Relaxed structures: P63/mmc AlTi4N3(0001) on P-6m2 WC(11-20)

2 cells of AlTi4N3(0001) on 1 of WC(11-20), with [11-20] along [0001]; the film is strained by −2.5% and −4.9% in the plane and +2.4% along its normal. The learned potential PET-MAD placed the film on the substrate, for up to three pairs of terminations. DFT then relaxed up to 6 Å on each side of the interface, with the rest of the substrate held and the rest of the film rigid, and the same atoms of each slab alone.

The interface (2 Al, 8 C, 6 N, 8 Ti and 8 W atoms), relaxed in r2SCAN+rVV10:
32
Lattice="2.8329 0 0 0 5.0315 0 0 0 35.84" pbc="T T F"
C 1.417 0.961 7.125
W 0 2.423 7.093
W 0.001 0.006 8.389
C 1.415 3.365 8.421
C 1.415 0.836 9.89
W 0 2.526 9.89
W 0.001 0 11.335
C 1.414 3.351 11.34
C 1.416 0.844 12.781
W 2.832 2.517 12.802
W 0 5.03 14.207
C 1.416 3.343 14.267
C 1.416 0.856 15.661
W 0 2.523 15.771
W 0 4.984 17
C 1.416 3.339 17.329
Ti 0 2.324 18.845
Ti 1.417 4.756 19.231
N 1.417 1.415 20.231
N 0 3.854 20.308
Ti 0 0.531 21.533
Ti 1.417 2.998 21.503
N 0 2.196 22.803
N 1.416 4.708 22.798
Ti 1.416 1.358 24.063
Ti 2.832 3.874 24.063
N 0.002 0.511 25.292
N 1.418 3.026 25.292
Ti 0.003 2.178 26.485
Ti 1.42 4.694 26.485
Al 1.423 1.324 28.739
Al 0.007 3.84 28.739

The strained slab of P63/mmc AlTi4N3(0001) alone (2 Al, 6 N and 8 Ti atoms), relaxed in r2SCAN+rVV10:
16
Lattice="2.8329 0 0 0 5.0315 0 0 0 23.04" pbc="T T F"
Ti 0 2.218 6.723
Ti 1.417 4.734 6.723
N 1.417 1.378 7.883
N 0 3.894 7.883
Ti 0.001 0.53 9.112
Ti 1.417 3.046 9.112
N 0 2.201 10.404
N 1.417 4.716 10.404
Ti 1.416 1.359 11.677
Ti 2.832 3.875 11.677
N 0.002 0.512 12.906
N 1.418 3.027 12.906
Ti 0.004 2.179 14.1
Ti 1.42 4.695 14.1
Al 1.423 1.325 16.353
Al 0.007 3.84 16.353
